Relaxed structures from a DFT study of the coincidence interface of Ir(111) with β-Si3N4(0001)

They can include metastable forms and reference structures, such as a clean host or a free molecule. Learned potentials proposed many of the starting structures, and made any amorphous part.

A periodic cell (Ir124N96Si72), relaxed in r2SCAN with the first 67 atoms held:
292
Lattice="13.5935 0 0 -6.7967 11.7723 0 -0.6622 -0.2067 22.9038" pbc="T T T"
Ir 10.735 1.868 0.918
Ir 0.954 4.197 0.899
Ir -2.969 6.338 0.912
Ir -0.175 1.789 0.972
Ir 5.171 1.795 0.965
Ir 9.219 4.051 1
Ir -0.32 6.565 0.985
Ir -3.002 11.196 0.97
Ir -0.253 11.193 0.964
Ir 3.691 4.161 1.117
Ir 6.486 4.155 1.113
Ir 7.773 6.46 1.059
Ir 2.485 6.605 1.05
Ir -4.312 8.729 1.108
Ir 1.13 8.877 1.1
Ir 5.256 11.116 1.055
Ir -5.702 11.151 1.111
Ir 2.544 11.29 1.099
Ir 2.469 1.737 1.224
Ir 7.839 1.787 1.21
Ir -1.621 4.132 1.164
Ir 5.148 6.513 1.187
Ir 6.515 8.815 1.185
Ir -1.596 8.893 1.208
Ir 3.842 8.855 1.173
Si 2.797 -0.15 20.527
N 4.523 0.003 20.493
N 11.264 1.145 20.53
N 2.027 1.412 20.499
N 6.979 1.462 20.493
Si 5.244 1.575 20.526
N 0.154 5.288 20.538
N 8.917 5.367 20.544
N -2.249 8.92 20.494
N 1.953 9.21 20.546
Si -1.275 10.36 20.513
Si -1.239 2.528 20.637
Si 9.57 3.732 20.637
N 4.636 4.958 20.591
Si -1.589 5.54 20.64
Si 2.742 7.613 20.641
N 6.962 9.413 20.576
N -2.284 3.933 20.745
Si 5.614 6.447 20.665
N 4.514 7.858 20.723
Si 5.185 9.518 20.65
N 8.872 -0.081 21.895
Si 10.645 0.282 21.908
N 4.719 2.359 21.942
N 2.426 3.825 21.91
Si 1.222 5.179 21.908
Si 8.481 6.345 21.916
N 6.786 6.453 21.904
N 2.162 6.594 21.884
N -4.546 8.063 21.905
Si 1.342 10.043 21.937
N -0.333 10.408 21.933
N 4.593 10.528 21.892
N -4.419 10.777 21.939
Si 7.887 1.444 21.959
Si 1.595 2.211 21.965
N -0.151 2.511 22.03
N 9.013 2.805 22.03
Si 4.23 4.003 21.976
N -2.12 6.487 22.029
Si -2.733 8.147 21.959
Si -5.604 9.538 21.964
Ir 11.959 1.017 3.181
Ir 1.063 5.696 3.18
Ir 9.261 5.686 3.18
Ir 1.075 0.983 3.345
Ir 3.845 0.968 3.284
Ir 6.487 0.965 3.279
Ir -0.28 3.342 3.319
Ir 5.137 3.342 3.284
Ir 7.885 3.362 3.322
Ir 10.61 3.355 3.338
Ir -1.629 5.701 3.338
Ir 3.763 5.709 3.315
Ir 6.516 5.682 3.322
Ir -2.98 8.031 3.346
Ir 7.892 8.028 3.306
Ir -0.267 8.052 3.318
Ir 2.42 8.078 3.308
Ir -4.343 10.389 3.281
Ir 1.089 10.438 3.284
Ir 3.819 10.444 3.306
Ir 6.534 10.419 3.331
Ir -1.639 10.456 3.292
Ir 9.239 1.014 3.368
Ir 2.416 3.344 3.36
Ir 5.155 8.061 3.357
Ir -0.303 0.206 5.538
Ir 2.424 0.205 5.534
Ir 5.147 0.205 5.55
Ir 7.863 0.206 5.518
Ir 10.606 0.197 5.528
Ir -1.65 2.54 5.516
Ir 1.059 2.557 5.533
Ir 3.795 2.55 5.519
Ir 6.522 2.553 5.509
Ir 9.242 2.582 5.541
Ir -3.012 4.93 5.523
Ir -0.259 4.912 5.509
Ir 2.433 4.932 5.507
Ir 5.136 4.9 5.512
Ir 7.873 4.933 5.519
Ir -4.376 7.263 5.493
Ir -1.629 7.266 5.526
Ir 1.096 7.278 5.537
Ir 3.776 7.281 5.547
Ir 6.51 7.262 5.548
Ir -5.721 9.626 5.515
Ir -3.007 9.622 5.509
Ir -0.294 9.633 5.531
Ir 2.42 9.632 5.527
Ir 5.154 9.63 5.562
Ir 5.177 1.767 7.726
Ir 7.897 1.783 7.728
Ir -1.628 4.136 7.689
Ir 1.078 4.144 7.735
Ir 3.778 4.134 7.721
Ir 6.519 4.127 7.715
Ir -3.068 6.534 7.743
Ir -0.273 6.494 7.713
Ir 5.128 6.463 7.72
Ir 3.752 8.84 7.745
Ir -5.754 11.218 7.747
Ir -2.994 11.168 7.714
Ir 2.425 11.186 7.728
Ir -0.291 1.748 7.785
Ir 2.446 1.756 7.771
Ir 10.617 1.776 7.761
Ir 9.239 4.151 7.762
Ir 7.88 6.519 7.794
Ir -4.372 8.829 7.76
Ir 1.037 8.845 7.754
Ir 6.491 8.838 7.755
Ir -1.658 8.881 7.751
Ir -0.289 11.206 7.797
Ir 2.401 6.491 7.887
Ir 5.137 11.163 7.864
Ir -1.693 5.776 9.772
Ir 3.894 0.889 9.859
Ir 6.691 1.019 9.938
Ir 9.263 0.978 9.871
Ir -0.256 3.259 9.937
Ir 2.435 3.323 9.884
Ir 6.512 5.678 9.914
Ir -0.362 8.03 9.88
Ir 5.045 7.988 9.871
Ir -4.41 10.429 9.862
Ir 11.876 0.929 10.011
Ir 5.186 3.273 9.954
Ir 7.922 3.365 9.965
Ir 10.658 3.395 9.963
Ir 3.791 5.558 10.021
Ir 9.197 5.798 10.03
Ir 7.803 8.103 10.042
Ir -2.995 8.199 10.004
Ir 1.151 1.027 10.058
Ir 0.963 5.62 10.083
Ir 0.855 10.346 10.123
Ir 6.528 10.416 10.056
Ir 2.285 8.008 10.216
Ir 3.706 10.346 10.183
N 2.167 9.65 11.53
Si -1.042 10.339 11.73
N 4.526 0.06 11.809
N -2.096 8.893 11.804
Si 5.232 1.782 11.912
N 7.037 9.291 11.879
Si -4.046 11.497 11.939
N 11.615 1.079 12.036
N 1.871 1.222 12.018
N 6.886 1.379 12.019
Si -1.134 2.559 12.025
Si 9.419 3.758 11.992
N -2.356 3.851 12.048
N 0.203 5.405 12.042
N 9.025 5.409 12.047
Si -1.518 5.495 12.014
Si 5.825 6.323 12.005
Si 3.251 6.902 12.04
N 4.797 7.824 12.005
Si 5.26 9.522 11.964
N 4.297 5.404 12.178
N 9.126 0.05 13.227
Si 1.616 10.214 13.204
Si 10.9 0.214 13.316
Si 8.005 1.42 13.308
Si 1.536 2.274 13.338
N 2.252 3.899 13.287
N -4.463 7.895 13.267
Si -2.692 8.063 13.253
Si -5.518 9.295 13.311
N -0.156 10.313 13.274
N 4.73 2.586 13.375
N 8.992 2.874 13.412
Si 3.964 4.165 13.394
Si 1.205 5.325 13.398
Si 8.462 6.278 13.388
N -2.029 6.429 13.392
N 2.278 6.737 13.448
N 4.79 10.355 13.404
N -4.473 10.677 13.408
N -0.175 2.581 13.465
N 6.7 6.355 13.474
N 4.567 0.02 14.708
N -2.206 8.896 14.738
N 2.068 9.311 14.695
Si -1.177 10.342 14.717
N 11.365 1.053 14.803
N 2.047 1.435 14.806
N 7.033 1.447 14.787
Si 5.273 1.651 14.778
Si -1.211 2.507 14.849
Si 9.565 3.749 14.83
N -2.262 3.936 14.806
N 4.549 4.98 14.843
N 0.223 5.383 14.845
N 8.889 5.384 14.844
Si -1.541 5.563 14.833
Si 2.78 7.685 14.806
N 4.559 7.844 14.778
N 7.054 9.294 14.771
Si 5.29 9.469 14.817
Si -3.998 11.596 14.801
Si 5.609 6.404 14.852
N 9.078 0.009 16.2
Si 10.844 0.191 16.227
Si 8.027 1.444 16.22
Si 1.552 2.315 16.237
N 4.781 2.506 16.232
N 2.275 3.943 16.245
N -4.515 7.865 16.223
Si -2.747 8.054 16.192
Si -5.561 9.296 16.229
Si 1.563 10.16 16.173
N -0.206 10.322 16.183
N -4.526 10.741 16.236
N -0.219 2.487 16.287
N 9.056 2.895 16.269
Si 4.043 4.121 16.268
Si 1.23 5.386 16.26
Si 8.361 6.241 16.263
N -2.022 6.432 16.265
N 6.587 6.405 16.294
N 2.254 6.844 16.256
N 4.786 10.341 16.25
N 4.538 0.008 17.635
N -2.245 8.894 17.644
N 2.032 9.295 17.645
Si -1.21 10.344 17.63
N 11.343 1.045 17.677
N 2.027 1.446 17.677
N 7.032 1.461 17.661
Si 5.258 1.631 17.664
Si -1.223 2.496 17.72
Si 9.562 3.751 17.717
N -2.265 3.936 17.735
N 4.551 4.977 17.711
N 0.225 5.397 17.692
N 8.827 5.367 17.702
Si -1.544 5.561 17.713
Si 5.581 6.428 17.731
Si 2.767 7.676 17.704
N 4.533 7.859 17.723
N 7.023 9.316 17.676
Si 5.251 9.481 17.707
Si -4.027 11.596 17.671
N 9.06 0.002 19.143
Si 10.826 0.195 19.111
Si 8.02 1.448 19.101
Si 1.529 2.319 19.11
N 4.758 2.496 19.103
Si 4.047 4.119 19.147
Si 1.209 5.379 19.127
Si 8.331 6.234 19.131
N 2.259 6.807 19.137
Si -2.771 8.039 19.089
Si -5.596 9.314 19.131
Si 1.528 10.143 19.097
N -0.232 10.331 19.081
N 4.741 10.346 19.139
N -4.543 10.738 19.104
N -0.244 2.484 19.169
N 9.049 2.9 19.161
N 2.263 3.944 19.169
N -2.035 6.419 19.159
N 6.571 6.431 19.166
N -4.548 7.863 19.155

A periodic cell (Ir124N96Si72), relaxed in r2SCAN with the first 67 atoms held:
292
Lattice="13.5935 0 0 -6.7967 11.7723 0 -0.6622 -0.2067 22.9038" pbc="T T T"
Ir 10.735 1.868 0.918
Ir 0.954 4.197 0.899
Ir -2.969 6.338 0.912
Ir -0.175 1.789 0.972
Ir 5.171 1.795 0.965
Ir 9.219 4.051 1
Ir -0.32 6.565 0.985
Ir -3.002 11.196 0.97
Ir -0.253 11.193 0.964
Ir 3.691 4.161 1.117
Ir 6.486 4.155 1.113
Ir 7.773 6.46 1.059
Ir 2.485 6.605 1.05
Ir -4.312 8.729 1.108
Ir 1.13 8.877 1.1
Ir 5.256 11.116 1.055
Ir -5.702 11.151 1.111
Ir 2.544 11.29 1.099
Ir 2.469 1.737 1.224
Ir 7.839 1.787 1.21
Ir -1.621 4.132 1.164
Ir 5.148 6.513 1.187
Ir 6.515 8.815 1.185
Ir -1.596 8.893 1.208
Ir 3.842 8.855 1.173
Si 2.797 -0.15 20.527
N 4.523 0.003 20.493
N 11.264 1.145 20.53
N 2.027 1.412 20.499
N 6.979 1.462 20.493
Si 5.244 1.575 20.526
N 0.154 5.288 20.538
N 8.917 5.367 20.544
N -2.249 8.92 20.494
N 1.953 9.21 20.546
Si -1.275 10.36 20.513
Si -1.239 2.528 20.637
Si 9.57 3.732 20.637
N 4.636 4.958 20.591
Si -1.589 5.54 20.64
Si 2.742 7.613 20.641
N 6.962 9.413 20.576
N -2.284 3.933 20.745
Si 5.614 6.447 20.665
N 4.514 7.858 20.723
Si 5.185 9.518 20.65
N 8.872 -0.081 21.895
Si 10.645 0.282 21.908
N 4.719 2.359 21.942
N 2.426 3.825 21.91
Si 1.222 5.179 21.908
Si 8.481 6.345 21.916
N 6.786 6.453 21.904
N 2.162 6.594 21.884
N -4.546 8.063 21.905
Si 1.342 10.043 21.937
N -0.333 10.408 21.933
N 4.593 10.528 21.892
N -4.419 10.777 21.939
Si 7.887 1.444 21.959
Si 1.595 2.211 21.965
N -0.151 2.511 22.03
N 9.013 2.805 22.03
Si 4.23 4.003 21.976
N -2.12 6.487 22.029
Si -2.733 8.147 21.959
Si -5.604 9.538 21.964
Ir 11.96 1.029 3.174
Ir 1.061 5.702 3.175
Ir 9.259 5.691 3.183
Ir 1.057 0.998 3.326
Ir 3.845 0.974 3.283
Ir 6.485 0.97 3.278
Ir 5.133 3.346 3.283
Ir -0.281 3.355 3.338
Ir 7.874 3.359 3.335
Ir 10.606 3.37 3.336
Ir -1.631 5.71 3.323
Ir 3.761 5.713 3.317
Ir 6.512 5.683 3.32
Ir 7.889 8.03 3.302
Ir -0.267 8.06 3.321
Ir 2.42 8.082 3.308
Ir -4.347 10.396 3.278
Ir 1.092 10.446 3.279
Ir 6.532 10.424 3.33
Ir -1.639 10.46 3.283
Ir 3.82 10.453 3.303
Ir 9.253 1.029 3.351
Ir 2.413 3.352 3.357
Ir -2.983 8.048 3.355
Ir 5.154 8.064 3.356
Ir -0.306 0.22 5.533
Ir 2.407 0.227 5.499
Ir 5.14 0.226 5.544
Ir 7.867 0.225 5.502
Ir 10.602 0.208 5.527
Ir -1.655 2.555 5.515
Ir 1.055 2.572 5.541
Ir 3.787 2.559 5.519
Ir 6.514 2.563 5.517
Ir 9.244 2.596 5.538
Ir -0.266 4.935 5.514
Ir 2.43 4.939 5.513
Ir 5.134 4.905 5.51
Ir 7.874 4.946 5.515
Ir -3.009 4.95 5.528
Ir -4.381 7.269 5.488
Ir -1.63 7.287 5.522
Ir 1.097 7.287 5.529
Ir 3.778 7.286 5.545
Ir 6.51 7.268 5.547
Ir -5.724 9.633 5.511
Ir -3.011 9.637 5.507
Ir -0.293 9.649 5.523
Ir 2.426 9.643 5.52
Ir 5.157 9.638 5.557
Ir 7.898 1.812 7.727
Ir 3.776 4.12 7.744
Ir 6.515 4.135 7.714
Ir -1.627 4.155 7.697
Ir 1.068 4.17 7.743
Ir -0.281 6.519 7.704
Ir 5.127 6.465 7.719
Ir -3.064 6.556 7.74
Ir -4.371 8.832 7.748
Ir 3.763 8.843 7.736
Ir 1.057 8.851 7.724
Ir -5.751 11.236 7.75
Ir -3.064 11.233 7.665
Ir 2.433 11.207 7.711
Ir -0.297 1.766 7.787
Ir 2.433 1.767 7.769
Ir 5.146 1.782 7.753
Ir 10.619 1.799 7.753
Ir 9.24 4.172 7.761
Ir 7.881 6.53 7.797
Ir 6.491 8.846 7.753
Ir -1.66 8.919 7.768
Ir -0.258 11.256 7.75
Ir 2.401 6.5 7.885
Ir 5.136 11.174 7.852
Ir -1.701 5.824 9.791
Ir -4.411 10.442 9.832
Ir -1.706 10.712 9.836
Ir 9.288 1.01 9.879
Ir 5.138 3.224 9.942
Ir -0.254 3.27 9.939
Ir 2.416 3.323 9.87
Ir 7.917 3.384 9.943
Ir 6.516 5.676 9.914
Ir 5.05 7.986 9.868
Ir -0.319 8.064 9.893
Ir 11.881 0.94 10.004
Ir 1.146 1.02 10.021
Ir 6.727 1.022 9.95
Ir 10.657 3.425 9.96
Ir 3.79 5.544 10.023
Ir 9.202 5.825 10.045
Ir 7.808 8.119 10.047
Ir 1.074 10.387 9.974
Ir 6.521 10.427 10.035
Ir 0.941 5.654 10.079
Ir -2.974 8.229 10.063
Ir 2.303 7.996 10.218
Ir 3.729 10.341 10.201
N 2.179 9.643 11.525
N 4.527 -0.044 11.798
N 1.974 1.313 11.93
Si 5.201 1.719 11.854
N 7.042 9.273 11.867
Si -4.057 11.525 11.862
N 11.596 1.074 12.035
N 6.864 1.317 12.023
Si -1.149 2.552 12.018
N -2.369 3.847 12.047
Si 9.405 3.751 11.991
Si -1.54 5.495 12.033
Si 5.819 6.299 12.002
Si 3.253 6.879 12.043
N 4.801 7.804 12.004
N -2.211 8.767 11.982
Si 5.269 9.502 11.96
Si -1.247 10.191 11.982
N 0.183 5.404 12.052
N 9.014 5.405 12.056
N 4.296 5.378 12.172
N 9.117 0.028 13.231
Si 1.623 10.191 13.208
Si 10.896 0.193 13.31
Si 7.992 1.398 13.302
Si 1.548 2.275 13.309
N 4.716 2.536 13.348
N 2.247 3.897 13.288
N -4.521 7.862 13.343
Si -5.529 9.296 13.309
N -0.157 10.249 13.32
N -0.172 2.549 13.448
N 8.978 2.856 13.407
Si 3.964 4.129 13.381
Si 1.195 5.315 13.402
Si 8.426 6.244 13.408
N -2.068 6.366 13.448
N 2.274 6.724 13.448
Si -2.768 7.969 13.375
N 4.789 10.335 13.399
N -4.509 10.705 13.354
N 6.675 6.314 13.478
N 4.56 -0.014 14.706
N 2.072 9.294 14.699
N 11.363 1.026 14.798
N 2.046 1.426 14.782
N 7.026 1.421 14.785
Si 5.266 1.625 14.763
Si -1.208 2.472 14.841
Si 9.557 3.72 14.832
N -2.266 3.891 14.819
N 4.545 4.948 14.835
Si 2.779 7.665 14.809
N 4.554 7.823 14.781
N -2.23 8.863 14.801
N 7.046 9.292 14.773
Si 5.284 9.452 14.818
Si -1.193 10.305 14.772
Si -4.014 11.582 14.774
N 0.218 5.361 14.855
N 8.873 5.351 14.856
Si -1.549 5.515 14.866
Si 5.595 6.377 14.854
N 9.074 -0.008 16.201
Si 10.84 0.174 16.226
Si 8.02 1.425 16.22
Si 1.552 2.299 16.224
N 4.776 2.482 16.222
N 2.272 3.925 16.246
Si -2.759 8.024 16.242
Si -5.567 9.28 16.229
Si 1.567 10.144 16.179
N -0.205 10.3 16.207
N -4.533 10.729 16.22
N -0.218 2.463 16.28
N 9.051 2.872 16.274
Si 4.039 4.098 16.264
Si 1.229 5.367 16.266
Si 8.351 6.218 16.271
N -2.033 6.402 16.29
N 6.578 6.387 16.293
N 2.25 6.828 16.259
N -4.525 7.842 16.252
N 4.777 10.324 16.251
N 4.535 -0.008 17.634
N 2.033 9.282 17.65
Si -1.213 10.331 17.649
N 11.342 1.032 17.672
N 2.027 1.434 17.669
N 7.028 1.447 17.662
Si 5.254 1.617 17.661
Si -1.223 2.48 17.716
Si 9.559 3.735 17.719
N -2.267 3.918 17.742
N 4.549 4.963 17.706
N 8.82 5.349 17.709
N 0.225 5.382 17.699
Si -1.545 5.541 17.73
Si 5.577 6.416 17.731
Si 2.767 7.664 17.707
N 4.531 7.848 17.725
N -2.248 8.881 17.67
N 7.019 9.308 17.678
Si 5.248 9.471 17.709
Si -4.031 11.583 17.661
N 9.06 -0.004 19.143
Si 10.826 0.19 19.111
Si 8.019 1.442 19.102
Si 1.529 2.311 19.104
N 4.757 2.489 19.099
Si 4.047 4.112 19.146
Si 1.211 5.371 19.131
Si 8.327 6.226 19.133
N 2.259 6.8 19.14
Si -2.777 8.029 19.105
Si -5.598 9.309 19.132
Si 1.531 10.139 19.098
N -0.229 10.327 19.088
N 4.739 10.34 19.139
N -4.544 10.734 19.102
N -0.243 2.475 19.166
N 9.048 2.892 19.164
N 2.264 3.937 19.169
N -2.039 6.41 19.166
N 6.568 6.424 19.164
N -4.551 7.855 19.163

A periodic cell (Ir124N96Si72), relaxed in r2SCAN with the first 67 atoms held:
292
Lattice="13.5935 0 0 -6.7967 11.7723 0 -0.6622 -0.2067 22.9038" pbc="T T T"
Ir 10.735 1.868 0.918
Ir 0.954 4.197 0.899
Ir -2.969 6.338 0.912
Ir -0.175 1.789 0.972
Ir 5.171 1.795 0.965
Ir 9.219 4.051 1
Ir -0.32 6.565 0.985
Ir -3.002 11.196 0.97
Ir -0.253 11.193 0.964
Ir 3.691 4.161 1.117
Ir 6.486 4.155 1.113
Ir 7.773 6.46 1.059
Ir 2.485 6.605 1.05
Ir -4.312 8.729 1.108
Ir 1.13 8.877 1.1
Ir 5.256 11.116 1.055
Ir -5.702 11.151 1.111
Ir 2.544 11.29 1.099
Ir 2.469 1.737 1.224
Ir 7.839 1.787 1.21
Ir -1.621 4.132 1.164
Ir 5.148 6.513 1.187
Ir 6.515 8.815 1.185
Ir -1.596 8.893 1.208
Ir 3.842 8.855 1.173
Si 2.797 -0.15 20.527
N 4.523 0.003 20.493
N 11.264 1.145 20.53
N 2.027 1.412 20.499
N 6.979 1.462 20.493
Si 5.244 1.575 20.526
N 0.154 5.288 20.538
N 8.917 5.367 20.544
N -2.249 8.92 20.494
N 1.953 9.21 20.546
Si -1.275 10.36 20.513
Si -1.239 2.528 20.637
Si 9.57 3.732 20.637
N 4.636 4.958 20.591
Si -1.589 5.54 20.64
Si 2.742 7.613 20.641
N 6.962 9.413 20.576
N -2.284 3.933 20.745
Si 5.614 6.447 20.665
N 4.514 7.858 20.723
Si 5.185 9.518 20.65
N 8.872 -0.081 21.895
Si 10.645 0.282 21.908
N 4.719 2.359 21.942
N 2.426 3.825 21.91
Si 1.222 5.179 21.908
Si 8.481 6.345 21.916
N 6.786 6.453 21.904
N 2.162 6.594 21.884
N -4.546 8.063 21.905
Si 1.342 10.043 21.937
N -0.333 10.408 21.933
N 4.593 10.528 21.892
N -4.419 10.777 21.939
Si 7.887 1.444 21.959
Si 1.595 2.211 21.965
N -0.151 2.511 22.03
N 9.013 2.805 22.03
Si 4.23 4.003 21.976
N -2.12 6.487 22.029
Si -2.733 8.147 21.959
Si -5.604 9.538 21.964
Ir 11.978 1.026 3.172
Ir 1.074 5.694 3.169
Ir 9.272 5.688 3.179
Ir 1.075 0.993 3.335
Ir 3.862 0.974 3.273
Ir 6.499 0.97 3.274
Ir 9.278 1.032 3.34
Ir -0.263 3.347 3.32
Ir 5.153 3.357 3.299
Ir 7.902 3.368 3.322
Ir 10.626 3.364 3.339
Ir -1.616 5.696 3.315
Ir 3.778 5.711 3.316
Ir 6.528 5.687 3.321
Ir -2.97 8.033 3.345
Ir -0.253 8.048 3.306
Ir 7.904 8.03 3.304
Ir 2.44 8.077 3.303
Ir -4.339 10.392 3.292
Ir 1.117 10.438 3.293
Ir 6.549 10.422 3.335
Ir -1.625 10.465 3.273
Ir 3.838 10.45 3.3
Ir 2.43 3.346 3.363
Ir 5.169 8.061 3.374
Ir 2.443 0.217 5.51
Ir 5.172 0.222 5.524
Ir 7.905 0.228 5.476
Ir 10.635 0.204 5.522
Ir -1.623 2.548 5.512
Ir 1.087 2.561 5.542
Ir 3.816 2.559 5.513
Ir 6.548 2.563 5.506
Ir 9.267 2.588 5.537
Ir -2.99 4.94 5.521
Ir -0.237 4.921 5.507
Ir 2.46 4.937 5.511
Ir 5.157 4.918 5.526
Ir 7.889 4.942 5.522
Ir -4.36 7.271 5.498
Ir -1.605 7.262 5.495
Ir 1.131 7.277 5.509
Ir -5.698 9.626 5.53
Ir -2.986 9.627 5.494
Ir -0.265 9.633 5.49
Ir 2.464 9.636 5.52
Ir -0.274 0.206 5.551
Ir 3.81 7.287 5.578
Ir 6.53 7.271 5.565
Ir 5.184 9.628 5.58
Ir 5.197 1.789 7.72
Ir 7.922 1.798 7.722
Ir 3.806 4.138 7.727
Ir 6.546 4.136 7.72
Ir -1.602 4.153 7.691
Ir 1.101 4.152 7.741
Ir -3.043 6.537 7.739
Ir -0.239 6.495 7.679
Ir -1.623 8.828 7.665
Ir 1.096 8.839 7.689
Ir -2.976 11.182 7.668
Ir 2.483 11.205 7.699
Ir -0.186 11.253 7.677
Ir -0.267 1.763 7.789
Ir 2.478 1.762 7.765
Ir 10.653 1.794 7.756
Ir 9.265 4.164 7.757
Ir 5.162 6.497 7.793
Ir 7.891 6.533 7.814
Ir -4.348 8.83 7.779
Ir 3.825 8.827 7.811
Ir 6.518 8.838 7.797
Ir -5.71 11.224 7.77
Ir 2.447 6.498 7.89
Ir 5.173 11.154 7.867
Ir -1.484 10.42 9.712
Ir -1.659 5.817 9.783
Ir -0.282 8.041 9.843
Ir 3.928 0.916 9.939
Ir 9.294 1.011 9.875
Ir -0.244 3.279 9.947
Ir 2.464 3.338 9.886
Ir 5.219 3.296 9.941
Ir 7.945 3.356 9.946
Ir 10.682 3.426 9.947
Ir 6.545 5.694 9.916
Ir 1.164 10.389 9.879
Ir -4.334 10.459 9.877
Ir 11.917 0.935 10.013
Ir 6.708 0.981 9.97
Ir 1.178 1.066 10.026
Ir 3.81 5.562 9.991
Ir 9.216 5.817 10.043
Ir 7.83 8.11 10.039
Ir 6.587 10.427 10.021
Ir 0.994 5.633 10.125
Ir -2.925 8.196 10.083
Ir 3.803 10.332 10.14
Ir 2.314 8.002 10.18
N 2.176 9.646 11.481
N 6.971 9.235 11.817
Si 5.167 1.815 11.948
Si 5.178 9.436 11.901
N 4.316 0.185 12.027
N 11.566 1.082 12.027
N 1.694 1.237 12.028
N 6.802 1.323 12.035
Si -1.187 2.57 12.026
Si 9.369 3.746 11.984
N -2.408 3.859 12.037
N 8.969 5.401 12.045
Si -1.578 5.512 12.032
Si 5.728 6.396 11.957
Si 3.22 6.902 12.043
N -2.344 8.884 12.012
Si -1.442 10.369 11.973
Si -4.215 11.547 11.981
N 0.148 5.411 12.053
N 4.235 5.391 12.145
N 4.693 7.81 12.061
N 9.071 0.035 13.203
Si 1.547 10.206 13.165
Si 10.864 0.184 13.299
Si 7.949 1.403 13.306
Si 1.457 2.294 13.35
N 2.196 3.904 13.295
N -4.59 7.851 13.338
Si -5.62 9.264 13.308
N -0.249 10.313 13.273
N 4.702 2.628 13.403
N 8.937 2.861 13.404
Si 3.91 4.187 13.397
Si 1.153 5.332 13.408
Si 8.348 6.239 13.391
N 6.604 6.335 13.448
N -2.108 6.399 13.434
N 2.224 6.736 13.442
Si -2.839 8.004 13.372
N 4.756 10.331 13.363
N -4.606 10.672 13.42
N -0.247 2.608 13.477
N 4.504 0.003 14.73
N 2 9.308 14.667
N 11.318 1.033 14.792
N 1.993 1.436 14.801
N 6.983 1.433 14.792
Si 5.221 1.65 14.788
Si 9.504 3.734 14.829
N -2.325 3.918 14.826
N 4.48 4.996 14.85
N 8.81 5.356 14.843
Si 5.546 6.412 14.846
Si 2.728 7.682 14.801
N 4.495 7.846 14.827
N -2.281 8.879 14.805
N 6.982 9.273 14.779
Si 5.224 9.462 14.803
Si -1.239 10.319 14.761
Si -4.074 11.585 14.805
Si -1.273 2.496 14.857
N 0.171 5.379 14.857
Si -1.596 5.539 14.86
N 9.038 0.002 16.194
Si 10.805 0.182 16.224
Si 7.987 1.433 16.221
Si 1.51 2.313 16.238
N 4.742 2.504 16.242
N -4.562 7.85 16.249
Si -2.797 8.037 16.245
Si -5.613 9.28 16.227
Si 1.527 10.154 16.161
N -0.243 10.31 16.195
N 4.74 10.337 16.248
N -4.58 10.732 16.242
N -0.261 2.478 16.285
N 9.015 2.881 16.273
N 2.232 3.94 16.252
Si 3.999 4.123 16.272
Si 1.189 5.384 16.265
Si 8.31 6.226 16.263
N -2.07 6.415 16.293
N 6.542 6.4 16.285
N 2.205 6.844 16.256
N 4.51 0.002 17.639
N 2.008 9.292 17.635
Si -1.237 10.338 17.646
N 11.315 1.04 17.673
N 2.001 1.442 17.674
N 7.004 1.452 17.667
Si 5.23 1.626 17.67
Si -1.25 2.488 17.723
Si 9.534 3.742 17.715
N -2.292 3.926 17.746
N 4.523 4.975 17.713
N 0.198 5.39 17.704
N 8.795 5.355 17.7
Si -1.571 5.548 17.73
Si 5.553 6.427 17.73
Si 2.742 7.672 17.699
N 4.505 7.856 17.735
N -2.273 8.889 17.673
N 6.991 9.311 17.683
Si 5.22 9.477 17.704
Si -4.058 11.589 17.67
N 9.048 -0.001 19.142
Si 10.814 0.193 19.112
Si 8.009 1.445 19.098
Si 1.517 2.316 19.109
N 4.745 2.494 19.109
Si 1.199 5.377 19.127
Si 8.316 6.228 19.13
N 2.245 6.807 19.138
Si -2.789 8.033 19.107
Si -5.611 9.311 19.128
Si 1.52 10.14 19.092
N -0.24 10.329 19.082
N 4.727 10.344 19.142
N -4.557 10.736 19.108
N -0.256 2.479 19.166
N 9.036 2.896 19.164
N 2.251 3.942 19.173
Si 4.034 4.118 19.151
N -2.052 6.414 19.171
N 6.557 6.428 19.161
N -4.563 7.858 19.164
